Relaxed surfaces of PrNiAs2 (I-4m2)

Miller indices refer to the conventional cell with roughly a = 4.1 Å, c = 9.8 Å. A slab's termination, or an adsorbate's site, needn't be the most stable one. Unless it was free, the lattice is the bulk crystal's, which may come from another functional.

A (110) slab (12 As, 6 Ni and 6 Pr atoms), relaxed in RPBE:
24
Lattice="5.8318 0 0 0 9.8161 0 0 0 24.3076" pbc="T T F"
As 2.981 6.199 9.126
As 5.767 8.525 9.126
Pr 2.916 0.082 9.341
As 0.075 1.271 9.284
As 2.841 3.637 9.284
Pr 0 4.826 9.341
Ni 1.458 7.362 10.583
Ni 4.374 2.454 10.657
Ni 4.374 7.362 10.681
As 2.85 1.362 12.118
As 0.066 3.546 12.118
Pr 0 0 12.154
Pr 2.916 4.908 12.154
As 0.066 6.27 12.19
As 2.85 8.454 12.19
Ni 4.374 2.454 13.626
Ni 1.458 2.454 13.725
Ni 4.374 7.362 13.651
Pr 0 4.99 14.966
As 2.841 6.179 15.024
As 0.075 8.545 15.024
Pr 2.916 9.734 14.966
As 5.767 1.291 15.182
As 2.981 3.617 15.182

A (110) slab with C added as an adsorbate (12 As, 1 C, 6 Ni and 6 Pr atoms), relaxed in RPBE with the first 15 atoms held:
25
Lattice="5.8318 0 0 0 9.8161 0 0 0 24.3076" pbc="T T F"
As 2.981 6.199 7.876
As 5.767 8.525 7.876
As 0.075 1.271 8.034
As 2.841 3.637 8.034
Pr 2.916 0.082 8.091
Pr 0 4.826 8.091
Ni 1.458 7.362 9.333
Ni 4.374 2.454 9.407
Ni 4.374 7.362 9.431
Pr 0 0 10.904
As 2.85 1.362 10.868
As 0.066 3.546 10.868
Pr 2.916 4.908 10.904
As 0.066 6.27 10.94
As 2.85 8.454 10.94
Ni 4.393 2.462 12.376
Ni 1.513 2.493 12.491
Ni 4.228 7.219 12.469
C 3.055 5.801 13.358
Pr 0.178 5.12 13.716
As 0.052 8.497 13.735
Pr 2.921 9.763 13.745
As 5.778 1.281 13.918
As 3.071 3.795 13.875
As 3.715 6.914 14.835

A (110) slab with C added as an adsorbate (12 As, 1 C, 6 Ni and 6 Pr atoms), relaxed in RPBE with the first 15 atoms held:
25
Lattice="5.8318 0 0 0 9.8161 0 0 0 24.3076" pbc="T T F"
As 2.981 6.199 7.876
As 5.767 8.525 7.876
As 0.075 1.271 8.034
As 2.841 3.637 8.034
Pr 2.916 0.082 8.091
Pr 0 4.826 8.091
Ni 1.458 7.362 9.333
Ni 4.374 2.454 9.407
Ni 4.374 7.362 9.431
Pr 0 0 10.904
As 2.85 1.362 10.868
As 0.066 3.546 10.868
Pr 2.916 4.908 10.904
As 0.066 6.27 10.94
As 2.85 8.454 10.94
Ni 4.374 7.363 12.335
Ni 1.458 2.454 12.434
Ni 4.375 2.453 12.386
Pr 0.109 5.054 13.773
Pr 2.804 9.67 13.773
As 0.002 1.305 13.913
As 2.915 3.603 13.912
As 2.994 6.352 13.985
As 5.752 8.373 13.987
C 1.456 7.361 14.454

A (110) slab (12 As, 6 Ni and 6 Pr atoms), relaxed in RPBE with the first 15 atoms held:
24
Lattice="5.8318 0 0 0 9.8161 0 0 0 24.3076" pbc="T T F"
As 2.981 6.199 7.876
As 5.767 8.525 7.876
As 0.075 1.271 8.034
As 2.841 3.637 8.034
Pr 2.916 0.082 8.091
Pr 0 4.826 8.091
Ni 1.458 7.362 9.333
Ni 4.374 2.454 9.407
Ni 4.374 7.362 9.431
Pr 0 0 10.904
As 2.85 1.362 10.868
As 0.066 3.546 10.868
Pr 2.916 4.908 10.904
As 0.066 6.27 10.94
As 2.85 8.454 10.94
Ni 4.432 7.421 12.329
Ni 1.405 2.391 12.434
Ni 4.388 2.441 12.387
Pr 2.982 0.016 13.776
As 2.875 3.776 13.775
Pr 5.718 4.836 13.783
As 0.157 8.525 13.801
As 5.788 1.334 13.992
As 4.094 7.216 14.719

A (110) slab with CH3 added as an adsorbate (12 As, 1 C, 3 H, 6 Ni and 6 Pr atoms), relaxed in RPBE with the first 15 atoms held:
28
Lattice="5.8318 0 0 0 9.8161 0 0 0 24.3076" pbc="T T F"
As 2.981 6.199 7.876
As 5.767 8.525 7.876
As 0.075 1.271 8.034
As 2.841 3.637 8.034
Pr 2.916 0.082 8.091
Pr 0 4.826 8.091
Ni 1.458 7.362 9.333
Ni 4.374 2.454 9.407
Ni 4.374 7.362 9.431
Pr 0 0 10.904
As 2.85 1.362 10.868
As 0.066 3.546 10.868
Pr 2.916 4.908 10.904
As 0.066 6.27 10.94
As 2.85 8.454 10.94
Ni 4.356 2.475 12.378
Ni 4.369 7.362 12.445
Ni 1.475 2.491 12.464
Pr 5.798 4.939 13.685
Pr 2.912 9.794 13.691
As 0.075 8.59 13.806
As 5.765 1.327 13.934
As 2.822 6.272 13.907
As 2.957 3.614 13.974
C 3.435 6.403 15.858
H 4.528 6.505 15.963
H 2.984 7.31 16.291
H 3.076 5.52 16.401
